Relaxed structures from a DFT study of the reaction Ga-O-H* + HfCl4 → Ga-O-HfCl3* + HCl (next cycle's ligand exchange; following O-H* + GaMe3 → O-GaMe2* + CH4 and then O-GaMe2* + H2O → O-GaMe(OH)* + CH4 and then O-GaMe(OH)* + H2O → O-Ga(OH)2* + CH4; the grafted Ga is bonded to one O and one OH of the surface) on α-cristobalite SiO2(101) with 4.9 single silanols per nm²

They can include metastable forms and reference structures, such as a clean host or a free molecule. Learned potentials proposed many of the starting structures, and made any amorphous part.

A slab (GaH17O66Si32), relaxed in r2SCAN+rVV10 with the first 40 atoms held:
116
Lattice="12.8567 0 0 -2.0524 12.6918 0 0 0 25" pbc="T T F"
H 7.08 2.814 6
H 3.353 5.987 6
H -0.375 9.16 6
H 8.755 12.333 6
H 1.73 0.184 6.474
H 10.859 3.357 6.474
H 7.132 6.53 6.474
H 3.405 9.703 6.474
O 5.86 1.102 7.332
O 2.133 4.275 7.332
O 11.262 7.448 7.332
O 7.535 10.621 7.332
Si 6.589 2.542 7.355
Si 2.862 5.715 7.355
Si -0.866 8.888 7.355
Si 8.264 12.061 7.355
Si 2.254 0.294 7.843
O 9.266 0.518 7.774
Si 11.383 3.467 7.843
O 5.539 3.691 7.774
Si 7.656 6.64 7.843
O 1.812 6.864 7.774
Si 3.929 9.813 7.843
O 10.942 10.037 7.774
O 0 2.816 7.898
O 9.129 5.989 7.898
O 5.402 9.162 7.898
O 1.675 12.335 7.898
Si 5.232 0.017 8.345
O 2.383 1.84 8.29
Si 1.505 3.19 8.345
O 11.512 5.013 8.29
Si 10.634 6.363 8.345
O 7.785 8.186 8.29
Si 6.907 9.536 8.345
O 4.058 11.358 8.29
O 7.806 2.577 8.414
O 4.078 5.75 8.414
O 0.351 8.923 8.414
O 9.48 12.096 8.414
Si 9.107 1.72 8.853
O 10.407 2.676 8.866
Si 5.378 4.893 8.855
O 6.68 5.849 8.863
Si 1.649 8.064 8.851
O 2.952 9.02 8.863
Si 10.78 11.237 8.854
O -0.776 12.194 8.863
O 5.22 0.663 9.826
O 1.522 3.838 9.819
O 10.654 7.008 9.822
O 6.935 10.18 9.824
O 1.454 7.471 10.34
O 10.586 10.655 10.348
O 8.932 1.151 10.36
O 5.196 4.331 10.359
O 0.074 2.18 11.248
O 9.198 5.35 11.239
O 5.46 8.524 11.228
Si 4.536 0.444 11.271
Si 0.852 3.602 11.262
Si 9.982 6.768 11.262
Si 6.264 9.926 11.26
O 1.711 11.718 11.269
O 3.56 1.667 11.643
O -0.176 4.809 11.582
O 8.96 7.976 11.591
O 5.245 11.141 11.592
Si 9.414 1.371 11.893
Si 5.661 4.549 11.897
Si 1.928 7.701 11.872
Si 11.073 10.862 11.882
O 3.4 7.087 12.12
O -0.321 10.237 12.123
O 10.879 0.769 12.169
O 7.133 3.939 12.151
O 2.058 9.268 12.218
O -1.666 12.431 12.241
O 9.502 2.933 12.275
O 5.789 6.119 12.268
O 5.741 0.455 12.368
Si 12.439 1.128 12.389
O 2.006 3.649 12.386
Si 8.679 4.318 12.384
O 11.137 6.792 12.394
Si 4.938 7.485 12.368
O 7.41 9.953 12.4
Si 1.221 10.645 12.402
Si -0.394 5.927 12.737
Si 8.74 9.092 12.747
Si 5.015 12.306 12.675
O 8.349 0.569 12.833
Si 3.323 2.796 12.798
O 4.609 3.784 12.848
O 0.877 6.923 12.829
O 10.006 10.092 12.83
O 8.916 5.006 13.843
O 5.14 8.197 13.823
O 1.477 11.259 13.849
O -0.161 1.792 13.853
O 4.624 11.563 14.124
H 0.753 1.762 14.175
O 2.95 2.153 14.223
H 9.823 4.962 14.177
O -0.743 5.204 14.155
H 6.023 8.117 14.208
O 8.398 8.366 14.163
H -0.319 4.36 14.343
H 8.765 7.488 14.314
H 5.032 10.71 14.341
H 3.609 1.612 14.731
Ga 2.77 11.592 15.044
O 4.701 0.643 15.477
H 2.785 9.539 16.143
H 5.115 0.894 16.306
O 3.245 10.375 16.251

A slab (GaH17O66Si32), relaxed in r2SCAN+rVV10 with the first 40 atoms held:
116
Lattice="12.8567 0 0 -2.0524 12.6918 0 0 0 25" pbc="T T F"
H 7.08 2.814 6
H 3.353 5.987 6
H -0.375 9.16 6
H 8.755 12.333 6
H 1.73 0.184 6.474
H 10.859 3.357 6.474
H 7.132 6.53 6.474
H 3.405 9.703 6.474
O 5.86 1.102 7.332
O 2.133 4.275 7.332
O 11.262 7.448 7.332
O 7.535 10.621 7.332
Si 6.589 2.542 7.355
Si 2.862 5.715 7.355
Si -0.866 8.888 7.355
Si 8.264 12.061 7.355
Si 2.254 0.294 7.843
O 9.266 0.518 7.774
Si 11.383 3.467 7.843
O 5.539 3.691 7.774
Si 7.656 6.64 7.843
O 1.812 6.864 7.774
Si 3.929 9.813 7.843
O 10.942 10.037 7.774
O 0 2.816 7.898
O 9.129 5.989 7.898
O 5.402 9.162 7.898
O 1.675 12.335 7.898
Si 5.232 0.017 8.345
O 2.383 1.84 8.29
Si 1.505 3.19 8.345
O 11.512 5.013 8.29
Si 10.634 6.363 8.345
O 7.785 8.186 8.29
Si 6.907 9.536 8.345
O 4.058 11.358 8.29
O 7.806 2.577 8.414
O 4.078 5.75 8.414
O 0.351 8.923 8.414
O 9.48 12.096 8.414
Si 9.106 1.719 8.855
O 10.407 2.675 8.866
Si 5.378 4.894 8.856
O 6.681 5.849 8.862
Si 1.649 8.064 8.851
O 2.953 9.02 8.863
Si 10.781 11.236 8.854
O -0.777 12.196 8.863
O 5.218 0.663 9.826
O 1.515 3.834 9.821
O 10.647 7.004 9.824
O 6.95 10.19 9.817
O 1.454 7.475 10.341
O 10.593 10.648 10.346
O 8.924 1.144 10.361
O 5.199 4.348 10.367
O 5.467 8.517 11.189
Si 6.264 9.924 11.241
Si 4.531 0.449 11.271
O 0.049 2.194 11.259
Si 0.839 3.61 11.265
O 9.202 5.345 11.256
Si 9.978 6.768 11.267
O 1.688 11.733 11.269
O 3.569 1.685 11.639
O -0.177 4.827 11.583
O 8.954 7.975 11.596
O 5.231 11.129 11.561
Si 9.396 1.355 11.898
Si 5.656 4.569 11.907
Si 1.927 7.718 11.871
Si 11.07 10.867 11.882
O 3.402 7.107 12.118
O -0.326 10.247 12.146
O 10.864 0.76 12.175
O 7.125 3.956 12.17
O 2.058 9.286 12.203
O -1.673 12.44 12.225
O 9.477 2.916 12.284
O 5.784 6.137 12.291
O 5.736 0.442 12.368
Si 12.422 1.129 12.391
O 1.994 3.65 12.39
Si 8.676 4.313 12.398
O 11.135 6.806 12.396
Si 4.939 7.508 12.353
O 7.399 9.954 12.391
Si 1.219 10.658 12.409
Si -0.394 5.945 12.738
Si 8.733 9.099 12.744
Si 5 12.275 12.664
O 8.335 0.538 12.834
Si 3.319 2.808 12.796
O 0.878 6.938 12.828
O 9.995 10.102 12.825
O 4.596 3.806 12.852
O 5.155 8.28 13.781
O -0.177 1.774 13.862
O 8.927 4.99 13.86
O 1.496 11.273 13.851
O 4.613 11.465 14.086
H 0.738 1.747 14.179
O 2.954 2.158 14.221
H 9.841 4.959 14.177
O -0.749 5.225 14.156
H 6.029 8.171 14.18
O 8.383 8.385 14.165
H 4.914 10.54 14.155
H 8.781 7.527 14.342
H -0.279 4.416 14.381
H 3.633 1.627 14.709
Ga 2.78 11.602 15.048
O 4.789 0.68 15.41
H 5.22 0.964 16.218
O 3.061 10.321 16.248
H 3.539 10.607 17.029

A slab (GaH17O66Si32), relaxed in r2SCAN+rVV10 with the first 40 atoms held:
116
Lattice="12.8567 0 0 -2.0524 12.6918 0 0 0 25" pbc="T T F"
H 7.08 2.814 6
H 3.353 5.987 6
H -0.375 9.16 6
H 8.755 12.333 6
H 1.73 0.184 6.474
H 10.859 3.357 6.474
H 7.132 6.53 6.474
H 3.405 9.703 6.474
O 5.86 1.102 7.332
O 2.133 4.275 7.332
O 11.262 7.448 7.332
O 7.535 10.621 7.332
Si 6.589 2.542 7.355
Si 2.862 5.715 7.355
Si -0.866 8.888 7.355
Si 8.264 12.061 7.355
Si 2.254 0.294 7.843
O 9.266 0.518 7.774
Si 11.383 3.467 7.843
O 5.539 3.691 7.774
Si 7.656 6.64 7.843
O 1.812 6.864 7.774
Si 3.929 9.813 7.843
O 10.942 10.037 7.774
O 0 2.816 7.898
O 9.129 5.989 7.898
O 5.402 9.162 7.898
O 1.675 12.335 7.898
Si 5.232 0.017 8.345
O 2.383 1.84 8.29
Si 1.505 3.19 8.345
O 11.512 5.013 8.29
Si 10.634 6.363 8.345
O 7.785 8.186 8.29
Si 6.907 9.536 8.345
O 4.058 11.358 8.29
O 7.806 2.577 8.414
O 4.078 5.75 8.414
O 0.351 8.923 8.414
O 9.48 12.096 8.414
Si 1.646 8.063 8.847
Si 10.78 11.238 8.848
Si 9.108 1.72 8.85
O 10.408 2.676 8.865
Si 5.377 4.895 8.86
O 6.682 5.846 8.863
O 2.953 9.015 8.866
O -0.774 12.193 8.863
O 5.25 0.664 9.826
O 1.546 3.826 9.826
O 10.642 7.003 9.826
O 6.951 10.144 9.838
O 1.409 7.462 10.325
O 10.573 10.657 10.337
O 8.936 1.139 10.352
O 5.182 4.367 10.376
O 0.094 2.154 11.227
O 1.768 11.65 11.195
Si 4.57 0.387 11.261
Si 0.887 3.566 11.271
O 9.219 5.336 11.265
Si 9.998 6.757 11.282
O 5.516 8.457 11.267
Si 6.313 9.862 11.286
O -0.132 4.771 11.61
O 8.984 7.959 11.646
O 5.284 11.08 11.603
O 3.577 1.584 11.661
Si 1.921 7.658 11.844
Si 9.438 1.358 11.877
Si 5.658 4.542 11.918
Si 11.099 10.859 11.855
O 3.387 7.011 12.02
O -0.296 10.206 12.034
O 10.902 0.746 12.141
O 7.135 3.925 12.117
O 2.086 9.221 12.209
O -1.617 12.424 12.223
O 9.51 2.915 12.27
Si 1.242 10.6 12.331
O 5.764 0.378 12.375
Si 12.461 1.106 12.368
O 2.035 3.563 12.408
Si 8.676 4.297 12.389
O 5.753 6.091 12.383
O 11.176 6.762 12.386
Si 4.891 7.46 12.394
O 7.448 9.904 12.432
Si 5.066 12.265 12.658
O 8.382 0.544 12.818
Si 3.357 2.717 12.812
Si -0.371 5.893 12.754
O 0.898 6.895 12.838
Si 8.81 9.089 12.803
O 10.05 10.119 12.83
O 4.632 3.712 12.85
O -0.157 1.772 13.834
O 5.025 8.234 13.813
O 1.477 11.259 13.765
O 8.84 4.948 13.867
O 4.72 11.53 14.132
H 0.746 1.714 14.18
O 3.016 2.066 14.247
H 9.741 5.082 14.19
O -0.71 5.179 14.176
H -0.366 4.291 14.319
O 8.718 8.445 14.28
H 5.211 10.719 14.341
H 8.153 7.678 14.405
H 4.284 8.502 14.382
H 3.629 1.467 14.724
Ga 2.844 11.358 14.914
O 3.386 9.771 15.595
O 4.648 0.276 15.67
H 2.731 9.329 16.142
H 5.34 0.579 16.263

A slab (GaH17O66Si32), relaxed in r2SCAN+rVV10 with the first 40 atoms held:
116
Lattice="12.8567 0 0 -2.0524 12.6918 0 0 0 27.5" pbc="T T F"
H 7.08 2.814 6
H 3.353 5.987 6
H -0.375 9.16 6
H 8.755 12.333 6
H 1.73 0.184 6.474
H 10.859 3.357 6.474
H 7.132 6.53 6.474
H 3.405 9.703 6.474
O 5.86 1.102 7.332
O 2.133 4.275 7.332
O 11.262 7.448 7.332
O 7.535 10.621 7.332
Si 6.589 2.542 7.355
Si 2.862 5.715 7.355
Si -0.866 8.888 7.355
Si 8.264 12.061 7.355
Si 2.254 0.294 7.843
O 9.266 0.518 7.774
Si 11.383 3.467 7.843
O 5.539 3.691 7.774
Si 7.656 6.64 7.843
O 1.812 6.864 7.774
Si 3.929 9.813 7.843
O 10.942 10.037 7.774
O 0 2.816 7.898
O 9.129 5.989 7.898
O 5.402 9.162 7.898
O 1.675 12.335 7.898
Si 5.232 0.017 8.345
O 2.383 1.84 8.29
Si 1.505 3.19 8.345
O 11.512 5.013 8.29
Si 10.634 6.363 8.345
O 7.785 8.186 8.29
Si 6.907 9.536 8.345
O 4.058 11.358 8.29
O 7.806 2.577 8.414
O 4.078 5.75 8.414
O 0.351 8.923 8.414
O 9.48 12.096 8.414
Si 1.645 8.062 8.847
Si 10.78 11.238 8.849
Si 9.108 1.721 8.85
O 10.408 2.676 8.865
Si 5.377 4.895 8.86
O 6.682 5.845 8.862
O 2.953 9.015 8.866
O -0.775 12.193 8.863
O 5.249 0.664 9.826
O 1.546 3.824 9.827
O 10.642 7.003 9.826
O 6.953 10.145 9.838
O 1.409 7.461 10.325
O 10.573 10.657 10.337
O 8.934 1.141 10.353
O 5.182 4.367 10.376
O 0.095 2.153 11.228
O 1.765 11.649 11.193
Si 4.57 0.385 11.261
Si 0.888 3.564 11.273
O 9.223 5.331 11.262
Si 9.999 6.754 11.282
O 5.517 8.454 11.263
Si 6.313 9.86 11.285
O -0.132 4.768 11.613
O 8.982 7.954 11.647
O 5.283 11.076 11.602
O 3.578 1.583 11.664
Si 1.921 7.657 11.844
Si 9.436 1.356 11.878
Si 5.659 4.542 11.918
Si 11.099 10.857 11.856
O 3.388 7.01 12.02
O -0.297 10.204 12.037
O 10.901 0.745 12.136
O 7.136 3.924 12.115
O 2.086 9.219 12.208
O -1.618 12.423 12.226
O 9.509 2.912 12.274
Si 1.241 10.599 12.33
O 5.763 0.373 12.376
Si 12.46 1.104 12.368
O 2.035 3.561 12.411
Si 8.677 4.296 12.388
O 5.755 6.091 12.383
O 11.176 6.759 12.388
Si 4.892 7.459 12.391
O 7.448 9.901 12.431
Si 5.065 12.26 12.658
O 8.381 0.54 12.817
Si 3.359 2.717 12.814
Si -0.37 5.892 12.756
O 0.899 6.895 12.839
Si 8.81 9.085 12.802
O 10.049 10.116 12.829
O 4.634 3.712 12.851
O -0.164 1.771 13.835
O 5.027 8.239 13.808
O 1.477 11.258 13.763
O 8.84 4.951 13.864
O 4.72 11.522 14.13
H 0.736 1.708 14.187
O 3.02 2.067 14.25
H 9.74 5.078 14.191
O -0.705 5.178 14.179
H -0.359 4.291 14.322
O 8.717 8.441 14.279
H 5.208 10.707 14.331
H 8.17 7.66 14.399
H 4.285 8.496 14.382
H 3.633 1.469 14.726
Ga 2.844 11.352 14.915
O 3.379 9.761 15.593
O 4.654 0.268 15.674
H 2.717 9.316 16.127
H 5.343 0.562 16.274

A slab (Cl4GaH17HfO66Si32), relaxed in r2SCAN+rVV10 with the first 40 atoms held:
121
Lattice="12.8567 0 0 -2.0524 12.6918 0 0 0 27.5" pbc="T T F"
H 7.08 2.814 6
H 3.353 5.987 6
H -0.375 9.16 6
H 8.755 12.333 6
H 1.73 0.184 6.474
H 10.859 3.357 6.474
H 7.132 6.53 6.474
H 3.405 9.703 6.474
O 5.86 1.102 7.332
O 2.133 4.275 7.332
O 11.262 7.448 7.332
O 7.535 10.621 7.332
Si 6.589 2.542 7.355
Si 2.862 5.715 7.355
Si -0.866 8.888 7.355
Si 8.264 12.061 7.355
Si 2.254 0.294 7.843
O 9.266 0.518 7.774
Si 11.383 3.467 7.843
O 5.539 3.691 7.774
Si 7.656 6.64 7.843
O 1.812 6.864 7.774
Si 3.929 9.813 7.843
O 10.942 10.037 7.774
O 0 2.816 7.898
O 9.129 5.989 7.898
O 5.402 9.162 7.898
O 1.675 12.335 7.898
Si 5.232 0.017 8.345
O 2.383 1.84 8.29
Si 1.505 3.19 8.345
O 11.512 5.013 8.29
Si 10.634 6.363 8.345
O 7.785 8.186 8.29
Si 6.907 9.536 8.345
O 4.058 11.358 8.29
O 7.806 2.577 8.414
O 4.078 5.75 8.414
O 0.351 8.923 8.414
O 9.48 12.096 8.414
Si 1.654 8.065 8.848
Si 9.108 1.721 8.851
O 10.407 2.676 8.864
Si 5.377 4.891 8.855
O 6.677 5.851 8.863
O 2.953 9.025 8.863
Si 10.777 11.235 8.854
O -0.776 12.19 8.864
O 5.238 0.685 9.815
O 1.511 3.818 9.834
O 10.661 7.01 9.82
O 6.907 10.183 9.821
O 1.501 7.463 10.337
O 10.562 10.64 10.34
O 8.933 1.144 10.353
O 5.191 4.323 10.355
Si 4.533 0.45 11.245
O 9.18 5.363 11.225
O 1.708 11.724 11.189
O 0.084 2.184 11.307
Si 0.869 3.602 11.301
Si 9.979 6.771 11.258
O 5.499 8.548 11.329
Si 6.279 9.966 11.28
O 3.549 1.659 11.631
O -0.134 4.826 11.637
O 8.965 7.989 11.575
O 5.253 11.172 11.617
Si 9.437 1.382 11.877
Si 5.679 4.518 11.889
Si 1.956 7.726 11.867
Si 11.078 10.84 11.865
O 10.884 0.742 12.147
O 7.153 3.908 12.114
O -0.307 10.212 12.05
O 9.547 2.947 12.236
O 3.424 7.116 12.175
O 2.101 9.3 12.173
O -1.655 12.407 12.217
O 5.799 6.092 12.259
Si 1.223 10.655 12.321
O 5.717 0.448 12.365
Si 12.441 1.097 12.41
O 2.036 3.633 12.419
Si 8.693 4.312 12.365
O 11.126 6.775 12.394
Si 4.97 7.457 12.402
O 7.463 10.024 12.371
Si 8.748 9.103 12.733
Si 5.025 12.356 12.681
O 8.351 0.624 12.827
Si 3.349 2.77 12.811
O 4.642 3.745 12.849
Si -0.376 5.971 12.763
O 0.872 6.996 12.809
O 10.049 10.055 12.845
O 8.899 4.988 13.828
O 1.465 11.296 13.762
O -0.203 1.683 13.903
O 5.29 8.112 13.904
H 6.259 8.232 14.038
O 8.276 8.38 14.111
H 0.699 1.689 14.25
O 3.007 2.099 14.234
H 9.772 4.901 14.231
O -0.698 5.335 14.219
O 4.65 11.682 14.158
H 8.648 7.535 14.387
H -0.01 4.855 14.687
H 5.312 11.165 14.72
H 3.618 1.539 14.751
Ga 2.838 11.457 14.896
Cl 2.856 6.716 15.441
H 2.311 9.221 15.355
O 3.125 9.722 15.514
O 4.572 0.281 15.779
Cl 6.113 10.138 16.108
Hf 4.584 8.187 16.175
H 5.225 0.55 16.43
Cl 6.326 6.619 16.415
Cl 3.982 8.397 18.407

A slab (Cl4GaH17HfO66Si32), relaxed in r2SCAN+rVV10 with the first 40 atoms held:
121
Lattice="12.8567 0 0 -2.0524 12.6918 0 0 0 27.5" pbc="T T F"
H 7.08 2.814 6
H 3.353 5.987 6
H -0.375 9.16 6
H 8.755 12.333 6
H 1.73 0.184 6.474
H 10.859 3.357 6.474
H 7.132 6.53 6.474
H 3.405 9.703 6.474
O 5.86 1.102 7.332
O 2.133 4.275 7.332
O 11.262 7.448 7.332
O 7.535 10.621 7.332
Si 6.589 2.542 7.355
Si 2.862 5.715 7.355
Si -0.866 8.888 7.355
Si 8.264 12.061 7.355
Si 2.254 0.294 7.843
O 9.266 0.518 7.774
Si 11.383 3.467 7.843
O 5.539 3.691 7.774
Si 7.656 6.64 7.843
O 1.812 6.864 7.774
Si 3.929 9.813 7.843
O 10.942 10.037 7.774
O 0 2.816 7.898
O 9.129 5.989 7.898
O 5.402 9.162 7.898
O 1.675 12.335 7.898
Si 5.232 0.017 8.345
O 2.383 1.84 8.29
Si 1.505 3.19 8.345
O 11.512 5.013 8.29
Si 10.634 6.363 8.345
O 7.785 8.186 8.29
Si 6.907 9.536 8.345
O 4.058 11.358 8.29
O 7.806 2.577 8.414
O 4.078 5.75 8.414
O 0.351 8.923 8.414
O 9.48 12.096 8.414
Si 9.109 1.72 8.849
Si 1.654 8.064 8.85
O 10.407 2.678 8.863
Si 5.375 4.89 8.852
O 6.676 5.849 8.865
O 2.953 9.024 8.863
Si 10.779 11.237 8.851
O -0.775 12.192 8.863
O 5.245 0.687 9.815
O 1.528 3.831 9.826
O 10.629 7.006 9.827
O 6.911 10.178 9.823
O 8.948 1.127 10.346
O 5.169 4.302 10.34
O 1.504 7.464 10.341
O 10.576 10.648 10.341
Si 4.549 0.447 11.246
O 1.739 11.714 11.194
O 0.08 2.208 11.278
Si 0.879 3.616 11.288
O 9.187 5.388 11.301
Si 9.987 6.791 11.292
O 5.516 8.545 11.345
Si 6.293 9.965 11.287
O 3.554 1.647 11.634
O -0.117 4.842 11.622
O 8.983 8.015 11.636
O 5.261 11.169 11.621
Si 9.461 1.384 11.863
Si 5.685 4.487 11.865
Si 1.968 7.716 11.872
Si -1.75 10.876 11.856
O 7.153 3.855 12.048
O 10.909 0.745 12.145
O -0.289 10.226 12.052
O 9.567 2.95 12.199
O 5.818 6.064 12.217
O 3.438 7.103 12.17
O 2.115 9.29 12.181
O -1.606 12.446 12.187
Si 1.246 10.649 12.326
O 5.736 0.455 12.365
Si 12.464 1.12 12.389
O 2.041 3.629 12.412
Si 8.674 4.288 12.382
O 11.165 6.809 12.393
Si 4.988 7.424 12.385
O 7.477 10.043 12.376
Si 5.049 12.367 12.672
O 8.378 0.626 12.819
Si 3.352 2.764 12.807
O 4.649 3.734 12.845
Si -0.361 5.969 12.765
O 0.899 6.984 12.826
Si 8.785 9.157 12.764
O 10.065 10.138 12.854
O 1.49 11.288 13.769
O -0.159 1.716 13.878
O 8.746 4.854 13.887
O 5.326 8.025 13.91
H 6.297 8.045 14.047
H 0.746 1.694 14.217
O 3.004 2.095 14.23
O -0.692 5.305 14.204
O 8.447 8.385 14.151
O 4.687 11.708 14.162
H 9.595 5.102 14.267
H -0.13 4.603 14.541
H 3.617 1.536 14.747
H 5.358 11.178 14.692
Ga 2.873 11.482 14.884
H 8.327 8.884 14.966
H 2.384 9.25 15.381
Cl 2.873 6.751 15.516
O 3.203 9.754 15.504
O 4.592 0.304 15.765
Cl 6.261 10.106 16.009
Hf 4.633 8.198 16.177
H 5.27 0.61 16.374
Cl 6.364 6.639 16.472
Cl 4.079 8.534 18.405

A slab (Cl4GaH17HfO66Si32), relaxed in r2SCAN+rVV10 with the first 40 atoms held:
121
Lattice="12.8567 0 0 -2.0524 12.6918 0 0 0 27.5" pbc="T T F"
H 7.08 2.814 6
H 3.353 5.987 6
H -0.375 9.16 6
H 8.755 12.333 6
H 1.73 0.184 6.474
H 10.859 3.357 6.474
H 7.132 6.53 6.474
H 3.405 9.703 6.474
O 5.86 1.102 7.332
O 2.133 4.275 7.332
O 11.262 7.448 7.332
O 7.535 10.621 7.332
Si 6.589 2.542 7.355
Si 2.862 5.715 7.355
Si -0.866 8.888 7.355
Si 8.264 12.061 7.355
Si 2.254 0.294 7.843
O 9.266 0.518 7.774
Si 11.383 3.467 7.843
O 5.539 3.691 7.774
Si 7.656 6.64 7.843
O 1.812 6.864 7.774
Si 3.929 9.813 7.843
O 10.942 10.037 7.774
O 0 2.816 7.898
O 9.129 5.989 7.898
O 5.402 9.162 7.898
O 1.675 12.335 7.898
Si 5.232 0.017 8.345
O 2.383 1.84 8.29
Si 1.505 3.19 8.345
O 11.512 5.013 8.29
Si 10.634 6.363 8.345
O 7.785 8.186 8.29
Si 6.907 9.536 8.345
O 4.058 11.358 8.29
O 7.806 2.577 8.414
O 4.078 5.75 8.414
O 0.351 8.923 8.414
O 9.48 12.096 8.414
Si 9.103 1.719 8.847
Si 10.777 11.239 8.849
O 10.409 2.67 8.865
Si 5.379 4.895 8.86
O 6.683 5.846 8.863
Si 1.645 8.067 8.85
O 2.957 9.011 8.867
O -0.772 12.19 8.865
O 5.345 0.666 9.81
O 10.662 6.991 9.829
O 1.541 3.775 9.859
O 6.918 10.127 9.851
O 8.877 1.134 10.331
O 1.388 7.518 10.347
O 10.547 10.678 10.341
O 5.19 4.363 10.377
O 1.892 11.548 11.077
Si 4.672 0.295 11.214
O 9.268 5.264 11.23
O 0.098 2.082 11.26
Si 0.903 3.48 11.313
Si 10.031 6.692 11.281
O 5.609 8.385 11.336
Si 6.349 9.825 11.331
O 3.581 1.448 11.535
O -0.064 4.698 11.718
O 9.002 7.872 11.667
O 5.293 10.992 11.725
Si 9.417 1.301 11.846
Si -1.748 10.832 11.85
Si 5.678 4.49 11.921
Si 1.926 7.668 11.863
O -0.26 10.213 11.925
O 10.875 0.635 11.987
O 3.395 7.017 11.954
O 7.166 3.905 12.103
O 9.539 2.854 12.264
O 2.076 9.213 12.329
Si 1.265 10.611 12.254
O -1.627 12.38 12.305
O 5.795 0.329 12.377
Si 12.388 1.036 12.37
Si 8.72 4.242 12.371
O 11.209 6.689 12.384
Si 4.888 7.413 12.42
O 7.537 9.881 12.423
O 2.068 3.383 12.453
O 5.701 6.012 12.461
Si 3.427 2.559 12.691
O 8.388 0.515 12.814
O 4.664 3.569 12.799
Si -0.332 5.865 12.812
Si 8.857 9.017 12.811
O 10.128 10.016 12.83
Si 5.081 12.201 12.771
O 0.936 6.869 12.856
O 1.418 11.493 13.598
H 3.285 0.654 13.798
O 12.396 1.712 13.838
O 8.901 4.926 13.833
O 4.913 8.177 13.853
O 3.314 1.605 14.067
H 9.79 4.928 14.211
O -0.688 5.247 14.268
H 4.095 8.379 14.324
O 8.727 8.369 14.282
O 4.784 11.633 14.277
H 0.305 1.706 14.422
H 8.434 7.456 14.352
H 5.235 10.828 14.552
H -0.11 4.588 14.665
Ga 1.909 11.194 15.309
H 5.784 0.08 15.47
O 2.653 9.606 15.615
O 4.882 0.066 15.831
Cl 5.276 3.297 15.986
Cl 1.586 2.92 16.209
Hf 3.639 1.696 16.35
Cl 0.117 12.093 16.356
H 2.586 9.306 16.525
Cl 3.806 1.524 18.66

A slab (Cl4GaH17HfO66Si32), relaxed in r2SCAN+rVV10 with the first 40 atoms held:
121
Lattice="12.8567 0 0 -2.0524 12.6918 0 0 0 27.5" pbc="T T F"
H 7.08 2.814 6
H 3.353 5.987 6
H -0.375 9.16 6
H 8.755 12.333 6
H 1.73 0.184 6.474
H 10.859 3.357 6.474
H 7.132 6.53 6.474
H 3.405 9.703 6.474
O 5.86 1.102 7.332
O 2.133 4.275 7.332
O 11.262 7.448 7.332
O 7.535 10.621 7.332
Si 6.589 2.542 7.355
Si 2.862 5.715 7.355
Si -0.866 8.888 7.355
Si 8.264 12.061 7.355
Si 2.254 0.294 7.843
O 9.266 0.518 7.774
Si 11.383 3.467 7.843
O 5.539 3.691 7.774
Si 7.656 6.64 7.843
O 1.812 6.864 7.774
Si 3.929 9.813 7.843
O 10.942 10.037 7.774
O 0 2.816 7.898
O 9.129 5.989 7.898
O 5.402 9.162 7.898
O 1.675 12.335 7.898
Si 5.232 0.017 8.345
O 2.383 1.84 8.29
Si 1.505 3.19 8.345
O 11.512 5.013 8.29
Si 10.634 6.363 8.345
O 7.785 8.186 8.29
Si 6.907 9.536 8.345
O 4.058 11.358 8.29
O 7.806 2.577 8.414
O 4.078 5.75 8.414
O 0.351 8.923 8.414
O 9.48 12.096 8.414
Si 1.646 8.065 8.85
Si 10.775 11.235 8.843
Si 9.11 1.72 8.853
O 10.41 2.677 8.864
Si 5.379 4.895 8.854
O 6.682 5.848 8.865
O 2.955 9.014 8.865
O -0.777 12.192 8.867
O 5.263 0.663 9.825
O 1.516 3.829 9.825
O 10.676 7.004 9.823
O 6.924 10.15 9.842
O 1.422 7.482 10.337
O 10.527 10.629 10.314
O 8.963 1.141 10.356
O 5.198 4.342 10.365
O 9.303 5.276 11.224
O 1.874 11.589 11.2
Si 4.651 0.334 11.281
O 0.164 2.122 11.293
Si 0.901 3.562 11.286
Si 10.047 6.714 11.276
O 5.597 8.441 11.323
Si 6.361 9.868 11.327
O 3.589 1.496 11.68
O -0.124 4.731 11.687
O 8.999 7.88 11.65
O 5.321 11.04 11.734
Si 1.97 7.649 11.85
Si -1.725 10.773 11.805
Si 9.476 1.328 11.882
Si 5.727 4.495 11.89
O -0.251 10.132 11.851
O 3.44 6.988 11.962
O 10.946 0.695 12.123
O 7.209 3.893 12.06
O -1.589 12.335 12.204
O 9.59 2.885 12.29
O 2.116 9.195 12.282
Si 1.246 10.562 12.302
O 5.842 0.39 12.375
Si 12.508 1.021 12.358
O 2.118 3.582 12.354
Si 8.748 4.261 12.363
O 5.785 6.031 12.383
O 11.215 6.735 12.391
Si 4.94 7.411 12.382
O 7.557 9.903 12.41
Si 3.417 2.709 12.72
O 8.431 0.547 12.833
O 4.722 3.626 12.821
Si -0.328 5.896 12.802
O 0.972 6.853 12.842
Si 8.863 9.021 12.8
O 10.145 10.007 12.822
Si 5.109 12.244 12.787
O 1.262 11.298 13.706
O 0.024 1.671 13.82
O 8.89 4.964 13.822
O 5.01 8.181 13.814
O 3.054 2.083 14.225
H 9.768 4.972 14.224
H 2.086 1.937 14.269
O -0.678 5.271 14.256
H 8.475 7.435 14.321
O 8.719 8.364 14.265
O 4.827 11.688 14.296
H 5.011 10.762 14.49
H 12.626 1.188 14.611
H 4.543 7.815 14.57
H -0.015 4.774 14.745
H 5.74 0.192 15.357
Ga 1.728 11.451 15.407
O 4.824 0.319 15.655
Cl 5.528 3.47 15.903
O 2.394 9.994 16.166
Hf 3.805 1.992 16.403
Cl 0.02 12.608 16.372
Cl 1.878 3.385 16.666
H 2.493 10.072 17.119
Cl 4.256 1.595 18.652
